Relaxed point defects in LiInSiO4 (Pnma)

Each is one defect in a periodic cell, named by the atoms that it adds and removes. Nearby atoms may have rearranged, and its site needn't be the most stable one. Unless it was free, the lattice is the bulk crystal's, which may come from another functional.

One interstitial O atom (In16Li16O65Si16, charge -2), loosely relaxed in r2SCAN:
113
Lattice="0 -6.073 -9.6924 0 6.073 -9.6924 10.4929 -6.073 0" pbc="T T T"
O 1.679 -0.235 -18.113
Si 0.91 -1.505 -17.362
Li 5.197 -3.087 -16.835
Si 9.558 -4.538 -16.58
O 0.553 1.534 -15.95
O 8.797 -5.812 -15.848
O 8.764 -3.28 -15.85
O 1.037 -1.502 -15.764
O 6.254 -1.498 -15.761
O 3.575 -3.344 -15.633
O 5.814 -4.574 -15.538
Si 4.36 -4.788 -14.778
In 2.982 -1.512 -14.687
Li 0.029 -3.019 -14.552
Li 0.027 0.007 -14.557
In 7.579 -4.596 -14.411
Si 6.189 -1.498 -14.154
O 4.721 -1.493 -13.49
O 7.03 -6.374 -13.409
O 6.993 -2.767 -13.439
O 9.484 -4.532 -13.335
O 4.127 -4.183 -13.274
O 1.664 -2.768 -13.257
O 1.679 -0.244 -13.256
O 4.159 1.225 -13.257
O 9.913 -7.569 -13.144
Si 0.911 -1.503 -12.52
In 2.347 -4.511 -12.247
Li 5.155 -2.965 -12.156
In 2.348 1.498 -12.244
Li 5.394 -5.939 -12.087
Li 5.163 -0.053 -12.144
In 8.129 -7.581 -12.038
In 8.138 -1.504 -12.012
Si 9.572 -4.542 -11.733
O 0.573 -4.548 -11.095
O 0.573 1.533 -11.097
O 8.793 -9.347 -10.989
O 8.789 -5.805 -10.991
O 8.797 -3.269 -10.994
O 6.237 -7.558 -10.905
O 1 -1.505 -10.908
O 6.255 -1.503 -10.925
O 1.015 4.567 -10.906
O 3.55 -5.803 -10.83
O 3.513 -3.262 -10.757
O 3.515 0.249 -10.76
O 3.545 2.789 -10.828
O 5.816 -4.517 -10.722
O 5.815 1.504 -10.721
Si 4.32 -4.535 -10.079
Si 4.319 1.524 -10.078
In 2.894 -7.58 -9.833
In 2.857 -1.506 -9.766
Li 10.492 -12.128 -9.696
Li 0 -3.02 -9.681
Li -0.001 0.013 -9.683
Li 0.001 3.045 -9.696
In 7.593 -4.544 -9.576
In 7.591 1.539 -9.577
Si 6.138 -7.572 -9.297
Si 6.165 -1.503 -9.319
O 4.644 -7.577 -8.673
O 4.676 -1.502 -8.681
O 6.937 -8.841 -8.581
O 6.936 -6.306 -8.574
O 6.951 -2.771 -8.593
O 6.954 -0.235 -8.596
O 9.466 -10.612 -8.495
O 4.256 -4.568 -8.481
O 9.466 -4.54 -8.493
O 4.255 1.552 -8.481
O 1.66 -2.78 -8.383
O 1.664 -0.229 -8.38
O 1.675 3.297 -8.422
O 9.893 -7.576 -8.275
O 9.899 -1.502 -8.281
Si 0.899 -1.504 -7.632
In 2.377 -4.591 -7.349
Li 5.222 -3.015 -7.261
Li 5.222 0.016 -7.266
In 2.38 1.583 -7.346
In 8.113 -7.574 -7.145
Li 5.2 -5.987 -7.143
In 8.111 -1.502 -7.122
Si 9.56 -4.539 -6.886
O 0.555 1.535 -6.258
O 8.768 -5.798 -6.154
O 8.797 -3.265 -6.156
O 3.415 -3.282 -6.101
O 6.273 -1.496 -6.104
O 3.425 0.272 -6.089
O 0.974 -1.504 -6.028
O 3.569 -5.725 -5.916
O 5.815 -4.5 -5.851
Si 4.359 -4.287 -5.097
In 2.963 -1.502 -4.981
Li 0.025 -3.021 -4.87
Li 0.018 0.006 -4.869
In 7.579 -4.479 -4.721
Si 5.984 -1.499 -4.487
O 4.712 -2.646 -4.249
O 4.727 -0.328 -4.222
O 6.995 -6.306 -3.744
O 7.012 -2.714 -3.706
O 9.484 -4.542 -3.643
O 1.712 -2.778 -3.545
O 1.714 -0.237 -3.546
O 9.929 -7.577 -3.44
Si 0.935 -1.507 -2.823
Li 5.348 -3.241 -2.474
Si 9.573 -4.539 -2.04
O 8.794 -5.811 -1.304

One interstitial O atom (In16Li16O65Si16, charge -1, atomic moments summing to 0.9 μB), loosely relaxed in r2SCAN:
113
Lattice="0 -6.073 -9.6924 0 6.073 -9.6924 10.4929 -6.073 0" pbc="T T T"
O 1.676 -0.242 -18.111
Si 0.9 -1.506 -17.359
Li 5.217 -3.051 -16.934
Si 9.557 -4.539 -16.578
O 0.558 1.525 -15.956
O 8.782 -5.805 -15.846
O 8.772 -3.275 -15.846
O 1.015 -1.509 -15.758
O 6.257 -1.507 -15.774
O 3.559 -3.27 -15.704
O 3.555 0.221 -15.715
O 5.793 -4.559 -15.539
Si 4.294 -4.585 -14.897
In 2.917 -1.527 -14.675
Li 0.003 -3.019 -14.544
Li 0.009 0.012 -14.544
In 7.584 -4.577 -14.412
Si 6.178 -1.502 -14.168
O 4.693 -1.495 -13.529
O 7.067 -6.347 -13.394
O 6.966 -2.768 -13.435
O 9.487 -4.528 -13.338
O 4.141 -4.246 -13.327
O 1.701 -0.24 -13.252
O 4.153 1.279 -13.338
O 9.939 -7.574 -13.15
O 1.69 -2.772 -13.249
Si 0.93 -1.502 -12.514
In 2.35 -4.534 -12.24
Li 5.19 -0.023 -12.154
In 2.352 1.528 -12.246
Li 5.188 -2.968 -12.144
In 8.172 -7.579 -12.023
Li 5.413 -5.96 -12.025
In 8.127 -1.504 -12.005
Si 9.574 -4.537 -11.735
O 0.574 -4.548 -11.1
O 0.576 1.539 -11.102
O 8.799 -9.352 -10.987
O 8.799 -5.802 -10.987
O 8.791 -3.268 -10.999
O 6.251 -7.579 -10.922
O 1.012 -1.504 -10.906
O 6.251 -1.506 -10.913
O 1.012 4.569 -10.904
O 3.547 -5.794 -10.819
O 3.526 -3.259 -10.786
O 3.53 0.253 -10.795
O 3.547 2.787 -10.821
O 5.818 -4.516 -10.709
O 5.82 1.514 -10.713
Si 4.319 -4.526 -10.076
Si 4.321 1.519 -10.08
In 2.889 -7.579 -9.835
In 2.874 -1.501 -9.788
Li 10.483 -12.134 -9.696
Li 0 -3.022 -9.691
Li 10.484 -3.023 -9.696
Li 0.001 0.016 -9.69
In 7.602 -4.535 -9.575
In 7.601 1.525 -9.573
Si 6.156 -7.58 -9.315
Si 6.157 -1.506 -9.305
O 4.659 -7.578 -8.697
O 4.666 -1.504 -8.667
O 6.943 -8.846 -8.587
O 6.943 -6.311 -8.589
O 6.943 -2.773 -8.575
O 6.943 -0.238 -8.577
O 9.47 -10.615 -8.493
O 4.235 -4.548 -8.476
O 9.468 -4.541 -8.492
O 4.239 1.538 -8.48
O 1.677 -2.774 -8.394
O 1.676 -0.235 -8.396
O 1.676 3.304 -8.419
O 9.907 -7.577 -8.277
O 9.89 -1.505 -8.276
Si 0.911 -1.504 -7.643
In 2.339 -4.566 -7.406
In 2.342 1.557 -7.402
Li 5.215 -6.051 -7.258
In 8.124 -7.577 -7.152
Li 5.241 -3.02 -7.234
Li 5.24 0.009 -7.24
In 8.104 -1.503 -7.113
Si 9.556 -4.543 -6.885
O 0.556 1.535 -6.262
O 8.767 -5.804 -6.153
O 8.781 -3.276 -6.153
O 3.433 -3.343 -6.009
O 1.013 -1.507 -6.039
O 6.264 -1.501 -6.05
O 3.424 0.312 -6.029
O 5.79 -4.531 -5.85
Si 4.285 -4.552 -5.229
In 2.943 -1.506 -4.956
Li 0.008 -3.019 -4.859
Li 0.007 0.014 -4.859
In 7.579 -4.496 -4.718
Si 6.052 -1.484 -4.426
O 4.73 -0.436 -4.081
O 4.701 -2.465 -4.019
O 6.967 -6.308 -3.745
O 7.049 -2.724 -3.714
O 9.482 -4.548 -3.645
O 1.698 -2.771 -3.547
O 1.704 -0.238 -3.546
O 9.913 -7.574 -3.44
Si 0.919 -1.504 -2.819
Li 5.416 -3.089 -2.314
Si 9.573 -4.544 -2.042
O 8.789 -5.812 -1.306

One interstitial Li atom (In16Li17O64Si16, charge +1), loosely relaxed in r2SCAN:
113
Lattice="0 -6.073 -9.6924 0 6.073 -9.6924 10.4929 -6.073 0" pbc="T T T"
O 1.658 -0.232 -18.052
Si 0.867 -1.504 -17.317
Li 5.245 -3.019 -16.985
Si 9.587 -4.538 -16.607
O 0.581 1.539 -15.958
O 8.795 -5.804 -15.876
O 8.804 -3.265 -15.882
O 6.267 -1.512 -15.788
O 3.548 -3.271 -15.673
O 0.975 -1.503 -15.718
O 3.547 0.255 -15.681
O 5.833 -4.539 -15.579
Si 4.34 -4.533 -14.946
In 2.886 -1.506 -14.676
In 7.633 -4.518 -14.48
Li 0 -3.027 -14.549
Li 0.001 0.015 -14.55
Si 6.172 -1.509 -14.183
O 6.96 -6.305 -13.457
O 4.677 -1.51 -13.544
O 9.484 -4.532 -13.364
O 6.951 -2.777 -13.44
O 4.266 -4.53 -13.335
O 1.712 -2.773 -13.25
O 1.714 -0.239 -13.251
O 9.927 -7.575 -13.145
Si 0.93 -1.505 -12.516
Li 5.587 -5.588 -12.281
In 2.356 -4.543 -12.264
In 2.352 1.533 -12.264
Li 5.212 -2.924 -12.107
Li 5.214 -0.062 -12.119
In 8.16 -7.577 -12.014
In 8.141 -1.503 -12.021
Si 9.574 -4.532 -11.758
O 0.578 -4.551 -11.127
O 0.576 1.538 -11.125
O 8.785 -9.353 -11.028
O 6.227 -7.556 -10.953
O 8.777 -5.797 -11.028
O 8.794 -3.265 -11.015
O 3.611 -5.896 -10.852
O 1.023 -1.504 -10.91
O 6.24 -1.498 -10.944
O 3.613 2.903 -10.864
O 1.026 4.565 -10.893
O 3.519 -3.324 -10.823
O 3.517 0.328 -10.819
O 5.832 -4.503 -10.722
O 5.831 1.514 -10.731
Si 4.332 -4.579 -10.099
Si 4.332 1.586 -10.104
In 2.884 -1.5 -9.833
In 2.811 -7.575 -9.68
Li 0.008 -3.025 -9.714
Li 10.466 -3.022 -9.699
Li 0.011 0.026 -9.712
In 7.622 -4.524 -9.58
In 7.619 1.524 -9.585
Si 6.165 -7.568 -9.332
Si 6.155 -1.498 -9.336
O 4.672 -7.571 -8.696
O 4.657 -1.495 -8.709
O 6.955 -8.837 -8.622
O 6.947 -6.301 -8.607
O 6.933 -2.766 -8.596
O 6.933 -0.232 -8.595
O 9.499 -10.615 -8.521
O 4.223 -4.585 -8.497
O 9.502 -4.539 -8.521
O 4.223 1.6 -8.502
O 1.708 -2.77 -8.404
O 1.706 -0.233 -8.406
O 1.662 3.3 -8.358
O 9.921 -7.577 -8.319
O 9.887 -1.506 -8.296
Si 0.917 -1.502 -7.678
In 2.357 -4.53 -7.396
In 2.359 1.522 -7.395
Li 5.251 -6.06 -7.294
Li 5.248 -3.026 -7.295
Li 5.252 0.009 -7.289
In 8.143 -7.577 -7.186
In 8.117 -1.504 -7.166
Si 9.59 -4.541 -6.915
O 0.582 1.532 -6.265
O 8.808 -5.816 -6.187
O 8.792 -3.28 -6.184
O 1.006 -1.501 -6.07
O 6.246 -1.507 -6.09
O 3.559 -3.281 -5.98
O 3.561 0.265 -5.982
O 5.832 -4.551 -5.886
Si 4.338 -4.559 -5.257
In 2.878 -1.507 -5.018
Li 0.005 -3.018 -4.868
Li 0 0.007 -4.872
In 7.632 -4.566 -4.784
Si 6.176 -1.509 -4.488
O 4.676 -1.531 -3.858
O 6.951 -6.31 -3.752
O 6.969 -2.779 -3.762
O 9.488 -4.549 -3.674
O 4.26 -4.572 -3.646
O 1.727 -2.767 -3.553
O 1.74 -0.25 -3.547
O 9.938 -7.573 -3.446
Si 0.935 -1.506 -2.809
Li 5.543 -3.468 -2.616
Si 9.577 -4.548 -2.068
Li 4.42 -1.488 -2.027
O 8.79 -5.81 -1.325
Li 10.467 -6.056 -0.007

One interstitial Si atom (In16Li16O64Si17, charge +4), loosely relaxed in r2SCAN:
113
Lattice="0 -6.073 -9.6924 0 6.073 -9.6924 10.4929 -6.073 0" pbc="T T T"
O 1.69 -0.288 -18.159
Si 0.867 -1.508 -17.366
Li 5.25 -3.012 -16.995
Si 9.576 -4.536 -16.609
O 0.586 1.554 -15.995
O 8.786 -5.792 -15.853
O 8.794 -3.261 -15.883
O 6.231 -1.554 -15.781
O 0.993 -1.446 -15.772
O 3.5 -3.331 -15.67
O 5.784 -4.61 -15.515
Si 4.271 -4.598 -15.018
In 2.918 -1.48 -14.769
Li 10.424 -3.023 -14.563
Li 0.029 0.086 -14.629
In 7.622 -4.515 -14.474
Si 6.148 -1.537 -14.176
O 1.598 -2.704 -13.49
O 4.646 -1.597 -13.545
O 6.958 -6.273 -13.408
O 9.479 -4.435 -13.382
O 6.95 -2.793 -13.417
O 4.093 -4.723 -13.341
O 1.742 -0.181 -13.327
O 9.892 -7.438 -13.17
Si 3.748 -6.174 -12.67
Si 0.916 -1.406 -12.647
In 2.376 1.526 -12.261
Li 5.306 -0.016 -12.083
In 8.217 -7.727 -12.007
Li 5.36 -2.857 -12.017
In 8.156 -1.548 -12.037
In 2.006 -3.921 -11.949
Si 9.548 -4.558 -11.781
Li 6.639 -5.78 -11.648
O 0.55 1.33 -11.168
O 3.815 -5.95 -11.051
O 8.598 -5.76 -11.114
O 0.475 -4.841 -11.105
O 1.184 -1.821 -11.095
O 8.828 -9.419 -10.97
O 8.875 -3.251 -10.992
O 8.666 0.197 -10.985
O 6.339 -7.563 -10.937
O 6.266 -1.517 -10.898
O 1.11 4.412 -10.87
O 3.605 -3.338 -10.827
O 3.537 0.23 -10.837
O 3.56 2.761 -10.841
O 5.933 -4.425 -10.696
O 5.812 1.497 -10.686
Si 4.442 -4.588 -10.144
Si 4.311 1.486 -10.072
In 2.904 -1.471 -9.776
In 2.897 -7.727 -9.707
Li 10.474 -3.013 -9.692
Li 10.298 -9.158 -9.597
Li 10.459 -5.934 -9.602
Li 10.393 -0.057 -9.645
In 7.692 -4.476 -9.466
In 7.565 1.488 -9.528
Si 6.206 -7.587 -9.328
Si 6.163 -1.519 -9.296
O 4.698 -7.605 -8.719
O 4.66 -1.577 -8.674
O 6.958 -8.855 -8.586
O 6.949 -6.294 -8.6
O 4.178 -4.732 -8.595
O 9.472 -10.644 -8.519
O 9.547 -4.537 -8.477
O 6.946 -2.764 -8.519
O 6.894 -0.248 -8.519
O 4.174 1.49 -8.467
O 9.847 -7.59 -8.402
O 1.679 -2.785 -8.428
O 1.633 -0.253 -8.45
O 1.645 3.264 -8.36
O 9.871 -1.508 -8.303
Si 0.829 -1.528 -7.75
In 2.336 -4.605 -7.47
In 2.28 1.494 -7.412
Li 5.26 -6.081 -7.313
Li 5.241 -0.012 -7.309
In 8.109 -7.572 -7.165
Li 5.322 -3.006 -7.224
In 8.113 -1.486 -7.117
Si 9.565 -4.534 -6.863
O 8.76 -5.807 -6.17
O 0.556 1.512 -6.211
O 3.603 -3.318 -6.094
O 8.77 -3.265 -6.144
O 0.861 -1.491 -6.129
O 3.564 -5.817 -6.04
O 6.16 -1.5 -6
O 3.472 0.176 -5.962
O 5.84 -4.564 -5.922
Si 4.354 -4.576 -5.283
In 2.73 -1.686 -5.272
Li 0 3.105 -4.977
Li 10.301 -6.068 -4.907
In 7.556 -4.55 -4.743
Si 6.172 -1.443 -4.41
O 6.93 -6.34 -3.75
O 4.239 -4.49 -3.685
O 6.819 -2.765 -3.686
O 4.563 -1.293 -3.738
O 9.405 -4.524 -3.643
O 1.734 -2.765 -3.632
O 10.073 -7.367 -3.406
O 2.143 -0.311 -3.284
Si 1.026 -1.548 -2.761
Li 5.363 -3.181 -2.326
Si 9.469 -4.665 -2.048

One interstitial Si atom (In16Li16O64Si17, charge +3, atomic moments summing to 0.7 μB), loosely relaxed in r2SCAN:
113
Lattice="0 -6.073 -9.6924 0 6.073 -9.6924 10.4929 -6.073 0" pbc="T T T"
O 1.69 -0.285 -18.174
Si 0.872 -1.508 -17.382
Li 5.263 -3.019 -16.999
Si 9.572 -4.537 -16.607
O 0.586 1.548 -16.004
O 8.799 -3.261 -15.875
O 8.793 -5.797 -15.847
O 6.238 -1.546 -15.779
O 0.989 -1.44 -15.79
O 3.528 -3.348 -15.656
O 5.837 -4.592 -15.628
Si 4.342 -4.625 -15.062
In 2.901 -1.5 -14.747
Li 0.001 -2.957 -14.647
Li 10.443 -3.05 -14.568
Li 0.026 0.08 -14.629
In 7.614 -4.517 -14.478
Si 6.145 -1.53 -14.175
O 1.562 -2.639 -13.486
O 4.646 -1.573 -13.544
O 6.968 -6.276 -13.416
O 4.325 -4.793 -13.408
O 9.461 -4.43 -13.374
O 6.943 -2.791 -13.423
O 1.717 -0.15 -13.323
O 9.871 -7.406 -13.163
Si 3.749 -6.134 -12.677
Si 0.897 -1.379 -12.627
In 2.367 1.514 -12.249
Li 5.29 -0.014 -12.089
In 8.204 -7.706 -12.005
In 1.997 -3.993 -11.988
Li 5.325 -2.86 -12.015
In 8.15 -1.543 -12.039
Si 9.537 -4.547 -11.773
Li 6.6 -5.778 -11.658
O 8.583 -5.744 -11.106
O 1.141 -1.75 -11.067
O 0.533 1.349 -11.147
O 8.75 -9.402 -10.959
O 3.902 -5.99 -11.047
O 0.389 -4.746 -10.99
O 8.87 -3.236 -10.987
O 8.614 0.208 -10.992
O 6.341 -7.558 -10.923
O 6.257 -1.518 -10.896
O 1.122 4.408 -10.894
O 3.643 -3.284 -10.793
O 3.533 0.23 -10.832
O 3.547 2.762 -10.842
O 5.944 -4.418 -10.683
O 5.8 1.508 -10.69
Si 4.438 -4.568 -10.152
Si 4.301 1.491 -10.075
In 2.904 -1.491 -9.787
In 2.909 -7.703 -9.73
Li 10.486 -3.016 -9.705
Li 10.315 -9.174 -9.632
Li 10.472 -5.948 -9.611
Li 10.378 -0.029 -9.645
In 7.686 -4.477 -9.463
In 7.541 1.496 -9.517
Si 6.203 -7.581 -9.318
Si 6.155 -1.521 -9.295
O 4.697 -7.613 -8.707
O 4.66 -1.553 -8.655
O 6.957 -8.847 -8.573
O 6.949 -6.292 -8.584
O 4.184 -4.74 -8.595
O 9.447 -10.642 -8.511
O 9.544 -4.539 -8.472
O 6.941 -2.764 -8.512
O 6.9 -0.255 -8.521
O 4.175 1.5 -8.474
O 9.855 -7.59 -8.393
O 1.686 -2.784 -8.414
O 1.639 -0.251 -8.443
O 1.658 3.266 -8.37
O 9.872 -1.511 -8.315
Si 0.839 -1.527 -7.742
In 2.341 -4.609 -7.477
In 2.296 1.496 -7.403
Li 5.251 -6.089 -7.308
Li 5.234 -0.036 -7.335
In 8.117 -7.571 -7.158
Li 5.307 -3.016 -7.231
In 8.113 -1.483 -7.116
Si 9.57 -4.532 -6.858
O 8.771 -5.805 -6.159
O 0.562 1.523 -6.21
O 3.6 -3.33 -6.085
O 8.771 -3.264 -6.142
O 0.874 -1.49 -6.122
O 3.558 -5.832 -6.031
O 6.162 -1.504 -5.994
O 3.517 0.16 -6
O 5.837 -4.573 -5.916
Si 4.35 -4.591 -5.276
In 2.744 -1.69 -5.25
Li 10.319 -6.059 -4.886
In 7.556 -4.544 -4.734
Si 6.159 -1.445 -4.401
O 6.933 -6.338 -3.751
O 4.243 -4.501 -3.678
O 1.668 -2.864 -3.656
O 6.817 -2.767 -3.684
O 4.575 -1.308 -3.713
O 9.394 -4.513 -3.619
O 10.075 -7.372 -3.409
O 2.195 -0.465 -3.384
Si 1.032 -1.606 -2.79
Li 5.344 -3.163 -2.336
Si 9.436 -4.64 -2.017

One interstitial In atom (In17Li16O64Si16, charge +3), relaxed in r2SCAN:
113
Lattice="0 -6.073 -9.6924 0 6.073 -9.6924 10.4929 -6.073 0" pbc="T T T"
O 1.696 -0.276 -18.089
Si 0.887 -1.532 -17.361
Li 5.23 -3.07 -16.973
Si 9.567 -4.588 -16.621
O 0.55 1.479 -15.953
O 8.754 -5.85 -15.903
O 8.791 -3.311 -15.884
O 6.257 -1.568 -15.791
O 0.96 -1.534 -15.755
O 3.536 0.25 -15.692
O 5.803 -4.604 -15.563
O 3.529 -3.311 -15.648
Si 4.307 -4.585 -14.962
In 2.842 -1.497 -14.734
Li 10.481 -6.082 -14.571
Li 10.477 -3.062 -14.576
In 7.614 -4.554 -14.531
Si 6.148 -1.546 -14.192
O 4.636 -1.468 -13.603
O 6.908 -6.357 -13.456
O 9.422 -4.609 -13.386
O 6.902 -2.831 -13.439
O 4.215 -4.587 -13.315
O 1.686 -0.236 -13.268
O 9.933 -7.62 -13.174
O 1.748 -2.76 -13.235
Si 0.927 -1.5 -12.519
In 2.22 -4.544 -12.253
Li 4.622 -2.611 -12.171
Li 5.223 0.08 -12.214
In 2.325 1.504 -12.24
In 5.175 -6.147 -12.14
In 8.199 -1.409 -12.076
In 8.205 -7.65 -12.028
Si 9.499 -4.578 -11.782
Li 6.74 -3.41 -11.669
O 0.533 -4.55 -11.075
O 8.581 -3.346 -11.117
O 0.489 1.561 -11.139
O 8.746 -9.377 -10.996
O 8.717 -5.847 -11.025
O 6.234 -1.678 -10.989
O 6.234 -7.589 -10.934
O 0.985 -1.497 -10.913
O 1.003 4.53 -10.905
O 3.513 -5.83 -10.808
O 3.474 -3.298 -10.815
O 3.515 0.225 -10.838
O 3.544 2.765 -10.832
O 5.775 -4.63 -10.682
O 5.805 1.467 -10.735
Si 4.308 1.482 -10.092
Si 4.247 -4.516 -10.03
In 2.825 -1.492 -9.78
Li 10.449 -9.131 -9.674
Li 0.019 -0.01 -9.72
Li 10.466 -0.01 -9.689
Li 0.042 2.995 -9.691
In 7.574 1.48 -9.569
In 7.686 -4.641 -9.442
Si 6.144 -1.59 -9.367
Si 6.131 -7.626 -9.295
O 4.632 -7.593 -8.71
O 4.651 -1.578 -8.743
O 6.933 -0.327 -8.653
O 6.91 -8.893 -8.605
O 6.915 -6.362 -8.571
O 6.922 -2.861 -8.622
O 9.468 -10.647 -8.53
O 4.202 -4.55 -8.451
O 9.561 -4.567 -8.497
O 4.216 1.482 -8.484
O 1.67 -2.799 -8.389
O 1.659 -0.261 -8.382
O 1.672 3.255 -8.378
O 9.878 -7.606 -8.327
O 9.906 -1.537 -8.344
Si 0.866 -1.538 -7.667
In 2.315 -4.567 -7.38
In 2.339 1.493 -7.395
Li 5.218 -6.103 -7.254
Li 5.225 -3.071 -7.29
Li 5.22 -0.041 -7.339
In 8.134 -7.623 -7.163
In 8.143 -1.555 -7.225
Si 9.611 -4.572 -6.882
O 8.797 -5.843 -6.188
O 8.795 -3.305 -6.186
O 0.593 1.499 -6.218
O 6.263 -1.572 -6.14
O 0.943 -1.54 -6.06
O 3.551 -3.297 -5.982
O 3.529 0.21 -5.96
O 5.821 -4.573 -5.869
Si 4.323 -4.572 -5.245
In 2.822 -1.567 -5.042
Li 10.477 -3.013 -4.888
Li 0.003 -0.032 -4.88
In 7.623 -4.598 -4.784
Si 6.208 -1.616 -4.557
O 4.69 -1.569 -3.891
O 6.947 -6.358 -3.762
O 6.974 -2.823 -3.754
O 4.234 -4.565 -3.638
O 9.469 -4.586 -3.644
O 1.718 -2.809 -3.568
O 9.952 -7.613 -3.474
O 1.759 -0.284 -3.53
Si 0.944 -1.552 -2.817
Li 5.279 -3.259 -2.493
Si 9.543 -4.555 -2.04
O 8.777 -5.823 -1.293
In 2.831 -1.6 -0.087

One interstitial In atom (In17Li16O64Si16, charge +1), loosely relaxed in r2SCAN:
113
Lattice="0 -6.073 -9.6924 0 6.073 -9.6924 10.4929 -6.073 0" pbc="T T T"
Si 0.95 -1.46 -17.397
Li 5.236 -3.035 -16.949
Si 9.569 -4.499 -16.605
O 0.573 1.563 -15.96
O 8.712 -5.723 -15.921
O 8.819 -3.232 -15.832
O 6.249 -1.529 -15.766
O 1.133 -1.378 -15.786
O 3.49 -3.287 -15.619
O 3.497 0.282 -15.632
O 5.789 -4.539 -15.529
Si 4.301 -4.545 -14.893
In 9.733 -8.24 -14.768
In 2.949 -1.497 -14.639
In 7.607 -4.548 -14.443
Li 0.296 0.417 -14.418
Si 6.187 -1.529 -14.162
O 4.7 -1.514 -13.507
O 6.962 -6.324 -13.428
O 9.515 -4.507 -13.354
O 6.966 -2.791 -13.416
O 4.215 -4.539 -13.285
O 1.639 -2.803 -13.218
O 1.793 -0.255 -13.188
O 9.972 -7.388 -12.808
Si 1.029 -1.485 -12.384
In 2.39 1.584 -12.189
Li 5.25 -6.047 -12.116
In 2.431 -4.531 -12.08
Li 5.287 -3.013 -12.095
Li 5.251 0.02 -12.107
In 8.133 -1.511 -11.989
In 8.04 -7.544 -11.907
Si 9.577 -4.527 -11.741
O 0.566 -4.5 -11.115
O 0.589 1.508 -11.128
O 8.772 -9.328 -11.01
O 8.746 -5.762 -11.015
O 8.84 -3.241 -10.99
O 6.228 -1.457 -10.956
O 6.183 -7.57 -10.892
O 1.045 4.642 -10.903
O 3.599 -5.791 -10.768
O 3.609 -3.258 -10.758
O 1.141 -1.529 -10.798
O 3.552 0.29 -10.776
O 3.567 2.82 -10.788
O 5.873 -4.539 -10.701
O 5.833 1.544 -10.701
Si 4.349 1.548 -10.05
Si 4.404 -4.527 -10.029
In 2.917 -7.562 -9.812
Li 0.005 -6.04 -9.715
Li 0.031 -3.032 -9.664
In 2.954 -1.48 -9.734
Li 0.039 -0.017 -9.712
Li 0.025 3.028 -9.701
In 7.615 1.54 -9.581
In 7.644 -4.531 -9.549
Si 6.166 -1.468 -9.35
Si 6.133 -7.567 -9.283
O 6.946 -2.741 -8.663
O 6.918 -8.855 -8.585
O 4.654 -7.555 -8.627
O 6.955 -6.315 -8.572
O 9.59 -4.723 -8.603
O 4.705 -1.457 -8.647
O 6.97 -0.223 -8.601
O 9.503 -10.571 -8.521
O 1.702 -6.261 -8.446
O 4.291 -4.528 -8.43
O 1.748 -2.771 -8.361
O 4.244 1.556 -8.445
O 1.73 3.33 -8.403
O 9.941 -7.636 -8.307
O 9.935 -1.517 -8.289
O 1.706 -0.234 -8.336
Si 0.924 -1.526 -7.643
In 2.379 -4.537 -7.39
In 2.346 1.553 -7.408
Li 5.29 -3.034 -7.254
Li 5.249 0.015 -7.257
In 8.12 -7.64 -7.203
Li 5.258 -6.044 -7.236
In 8.09 -1.524 -7.19
Si 9.515 -4.716 -6.998
O 8.32 -3.685 -6.582
O 0.479 1.665 -6.305
O 8.926 -6.018 -6.149
O 6.201 -1.508 -6.08
O 1.006 -1.523 -6.032
O 3.529 -3.266 -5.946
O 3.495 0.28 -5.943
O 5.768 -4.588 -5.848
Si 4.292 -4.535 -5.206
Li 10.279 -6.509 -4.957
In 2.904 -1.498 -4.964
Li 10.463 -9.084 -4.842
In 7.563 -4.598 -4.794
Si 6.166 -1.516 -4.472
Li 0.797 1.676 -4.469
O 6.984 -6.331 -3.752
O 4.677 -1.498 -3.815
O 9.491 -4.49 -3.675
O 6.96 -2.79 -3.745
O 4.225 -4.528 -3.599
O 1.617 -0.11 -3.577
O 1.749 -2.693 -3.515
O 9.922 -7.598 -3.431
Si 0.927 -1.436 -2.81
Li 5.224 -3.02 -2.418
Si 9.562 -4.512 -2.049
O 8.797 -5.794 -1.341
